Relaxed structures: Fm-3m Ag(111) on I41/a CaMoO4(101)

14 cells of Ag(111) on 3 of CaMoO4(101), with [11-2] along [1-3-1]; the film is strained by +0.3% and −4.1% in the plane and +1.7% along its normal. The learned potential PET-MAD placed the film on the substrate, for up to three pairs of terminations. DFT then relaxed up to 6 Å on each side of the interface, with the rest of the substrate held and the rest of the film rigid, and the same atoms of each slab alone.

The interface (Ag70Ca24Mo24O96), relaxed in r2SCAN+rVV10:
214
Lattice="7.8138 6.2236 0 -7.8138 6.2236 0 0 0 43.2" pbc="T T F"
O -3.681 5.68 6.656
O 1.528 5.68 6.656
O 6.738 5.68 6.656
O -1.985 3.433 7.061
O 3.224 3.433 7.061
Ca -5.158 7.452 7.082
Ca 0.052 7.452 7.082
Ca 5.261 7.452 7.082
O 0.619 9.657 7.061
O 0.702 2.511 7.573
O -1.902 8.735 7.573
O 3.307 8.735 7.573
Mo -2.643 4.871 7.825
Mo 2.566 4.871 7.825
Mo -0.039 11.095 7.825
O -6.459 5.946 8.164
O -1.25 5.946 8.164
O 3.959 5.946 8.164
O -1.248 1.038 8.909
O -3.852 7.262 8.909
O 1.357 7.262 8.909
Mo 0.012 2.276 9.165
Mo -2.593 8.499 9.165
Mo 2.616 8.499 9.165
O -3.478 4.484 9.367
O 1.731 4.484 9.367
O -0.873 10.707 9.367
O -0.824 3.67 9.889
O 4.386 3.67 9.889
O 1.781 9.893 9.889
O 1.32 1.719 10.236
O -1.284 7.942 10.236
O 3.925 7.942 10.236
Ca -5.218 5.879 10.324
Ca -0.008 5.879 10.324
Ca 5.201 5.879 10.324
Ca -2.609 3.356 11.479
Ca 2.6 3.356 11.479
Ca -0.005 9.579 11.479
O -1.257 1.324 11.568
O -3.862 7.548 11.568
O 1.348 7.548 11.568
O -7.015 5.59 11.943
O -1.805 5.59 11.943
O 3.404 5.59 11.943
O -4.41 4.781 12.316
O 0.799 4.781 12.316
O -1.805 11.005 12.316
Mo 0 0.773 12.684
Mo -2.605 6.997 12.684
Mo 2.605 6.997 12.684
O 1.262 1.987 13.005
O -1.343 8.211 13.005
O 3.867 8.211 13.005
O -1.262 3.217 13.546
O 3.947 3.217 13.546
O 1.343 9.44 13.546
Mo -5.209 4.43 13.867
Mo 0 4.43 13.867
Mo 5.209 4.43 13.867
O -3.404 6.646 14.235
O 1.805 6.646 14.235
O 7.015 6.646 14.235
O -6.008 5.838 14.608
O -0.799 5.838 14.608
O 4.41 5.838 14.608
O -3.947 3.886 14.998
O 1.262 3.886 14.998
Ca -5.209 8.087 15.05
Ca 0 8.087 15.05
Ca 5.209 8.087 15.05
O -1.343 10.109 14.998
Ca -2.605 5.52 16.232
Ca 2.605 5.52 16.232
Ca 0 11.744 16.232
O -1.262 3.498 16.284
O 3.947 3.498 16.284
O 1.343 9.722 16.284
O 0.799 1.546 16.674
O -1.805 7.77 16.674
O 3.404 7.77 16.674
O -4.41 6.961 17.047
O 0.799 6.961 17.047
O 6.008 6.961 17.047
Mo 0 2.954 17.415
Mo -2.605 9.177 17.415
Mo 2.605 9.177 17.415
O -3.947 4.167 17.736
O 1.262 4.167 17.736
O -1.343 10.391 17.736
O -6.471 5.397 18.277
O -1.262 5.397 18.277
O 3.947 5.397 18.277
Mo -5.209 6.61 18.598
Mo 0 6.61 18.598
Mo 5.209 6.61 18.598
O -0.799 2.603 18.966
O -3.404 8.826 18.966
O 1.805 8.826 18.966
O 1.805 1.794 19.339
O -0.799 8.018 19.339
O 4.41 8.018 19.339
O -3.956 6.058 19.721
O 1.258 6.061 19.717
O 6.465 6.058 19.718
Ca -2.596 4.036 19.796
Ca 2.611 4.036 19.796
Ca 0.007 10.257 19.797
Ca 0.011 1.5 20.953
O -6.513 5.672 21.03
O -1.299 5.672 21.031
O 3.908 5.676 21.031
Ca -2.594 7.722 20.952
Ca 2.616 7.724 20.952
O -4.37 3.724 21.404
O 0.83 3.72 21.394
O -1.768 9.941 21.394
O 3.469 2.904 21.843
O -1.745 2.908 21.854
O 0.867 9.121 21.861
Mo -5.209 5.125 22.115
Mo -0.002 5.119 22.12
Mo 5.213 5.119 22.11
O -3.964 6.373 22.402
O 1.243 6.369 22.395
O 6.464 6.361 22.39
O 1.276 1.42 23.084
O -1.337 7.639 23.079
O 3.878 7.656 23.084
Mo -2.572 2.544 23.396
Mo 2.635 2.544 23.384
Mo 0.034 8.741 23.398
O -5.921 4.836 23.686
O -0.724 4.838 23.689
O 4.503 4.841 23.684
O 1.939 3.978 24.116
O -3.253 3.963 24.184
Ca 2.595 6.172 24.241
O -0.65 10.165 24.166
Ca -0.017 12.382 24.242
Ca -2.635 6.176 24.252
O -1.488 1.788 24.577
O 1.098 7.993 24.606
O -4.101 8.052 24.599
Ag -3.769 8.919 26.945
Ag -1.544 1.81 26.996
Ag -3.217 4.055 26.992
Ag -0.425 4.499 26.973
Ag 5.138 5.378 27.003
Ag -4.905 6.263 27.044
Ag 0.683 7.16 26.993
Ag -0.986 9.399 27.004
Ag 1.814 9.831 26.985
Ag 1.238 2.254 27.062
Ag 2.364 4.917 27.121
Ag 3.48 7.589 27.106
Ag -2.082 6.713 27.189
Ag 0.142 12.037 27.215
Ag -0.311 2.884 29.396
Ag 2.487 3.317 29.433
Ag -4.78 4.651 29.407
Ag 0.792 5.554 29.416
Ag 6.372 6.445 29.444
Ag -3.658 7.338 29.439
Ag -0.843 7.792 29.447
Ag 1.927 8.222 29.414
Ag 4.728 8.673 29.414
Ag -2.552 9.984 29.381
Ag -1.99 5.083 29.453
Ag 3.601 5.989 29.463
Ag -6.431 6.895 29.478
Ag 0.244 10.414 29.462
Ag -0.183 1.264 31.815
Ag -1.857 3.486 31.815
Ag 0.934 3.931 31.815
Ag 3.724 4.375 31.815
Ag -6.322 5.264 31.815
Ag -3.531 5.709 31.815
Ag -0.741 6.153 31.815
Ag 2.05 6.598 31.815
Ag 4.84 7.043 31.815
Ag -5.206 7.932 31.815
Ag -2.415 8.376 31.815
Ag 0.375 8.821 31.815
Ag 3.166 9.265 31.815
Ag -1.299 11.043 31.815
Ag -1.718 1.862 34.194
Ag 1.072 2.307 34.194
Ag -3.393 4.085 34.194
Ag -0.602 4.529 34.194
Ag 2.189 4.974 34.194
Ag 4.979 5.418 34.194
Ag -5.067 6.307 34.194
Ag -2.276 6.752 34.194
Ag 0.514 7.197 34.194
Ag 3.305 7.641 34.194
Ag -3.951 8.975 34.194
Ag -1.16 9.419 34.194
Ag 1.631 9.864 34.194
Ag -0.044 12.086 34.194
Ag -0.453 2.898 36.602
Ag 2.338 3.342 36.602
Ag -4.918 4.676 36.602
Ag -2.127 5.12 36.602
Ag 0.664 5.565 36.602
Ag 3.454 6.01 36.602
Ag 6.245 6.454 36.602
Ag -6.592 6.899 36.602
Ag -3.801 7.343 36.602
Ag -1.011 7.788 36.602
Ag 1.78 8.232 36.602
Ag 4.571 8.677 36.602
Ag -2.685 10.011 36.602
Ag 0.105 10.455 36.602

The strained slab of Fm-3m Ag(111) alone (Ag70), relaxed in r2SCAN+rVV10:
70
Lattice="7.8138 6.2236 0 -7.8138 6.2236 0 0 0 23.04" pbc="T T F"
Ag -1.555 1.813 6.762
Ag 1.236 2.258 6.761
Ag -3.229 4.035 6.761
Ag -0.439 4.48 6.762
Ag 2.352 4.925 6.762
Ag 5.143 5.369 6.762
Ag -4.904 6.258 6.762
Ag -2.113 6.703 6.762
Ag 0.678 7.147 6.761
Ag 3.468 7.592 6.762
Ag -3.787 8.925 6.762
Ag -0.997 9.37 6.762
Ag 1.794 9.815 6.762
Ag 0.12 12.037 6.762
Ag -0.301 2.862 9.143
Ag 2.489 3.307 9.143
Ag -4.767 4.64 9.143
Ag -1.976 5.084 9.143
Ag 0.814 5.529 9.143
Ag 3.605 5.974 9.143
Ag 6.396 6.418 9.143
Ag -6.441 6.863 9.143
Ag -3.65 7.307 9.143
Ag -0.86 7.752 9.143
Ag 1.931 8.197 9.143
Ag 4.722 8.641 9.143
Ag -2.534 9.974 9.143
Ag 0.257 10.419 9.143
Ag -0.171 1.237 11.521
Ag -1.845 3.46 11.521
Ag 0.946 3.905 11.521
Ag 3.736 4.349 11.521
Ag -6.31 5.238 11.521
Ag -3.519 5.683 11.521
Ag -0.729 6.127 11.521
Ag 2.062 6.572 11.521
Ag 4.853 7.016 11.521
Ag -5.194 7.905 11.521
Ag -2.403 8.35 11.521
Ag 0.387 8.795 11.521
Ag 3.178 9.239 11.521
Ag -1.287 11.017 11.521
Ag -1.706 1.836 13.9
Ag 1.084 2.28 13.9
Ag -3.381 4.059 13.9
Ag -0.59 4.503 13.9
Ag 2.201 4.948 13.9
Ag 4.991 5.392 13.9
Ag -5.055 6.281 13.9
Ag -2.264 6.726 13.9
Ag 0.526 7.17 13.9
Ag 3.317 7.615 13.9
Ag -3.939 8.949 13.9
Ag -1.148 9.393 13.9
Ag 1.643 9.838 13.9
Ag -0.032 12.06 13.9
Ag -0.441 2.872 16.308
Ag 2.35 3.316 16.308
Ag -4.906 4.65 16.308
Ag -2.115 5.094 16.308
Ag 0.676 5.539 16.308
Ag 3.466 5.984 16.308
Ag 6.257 6.428 16.308
Ag -6.58 6.873 16.308
Ag -3.789 7.317 16.308
Ag -0.999 7.762 16.308
Ag 1.792 8.206 16.308
Ag 4.582 8.651 16.308
Ag -2.673 9.984 16.308
Ag 0.117 10.429 16.308
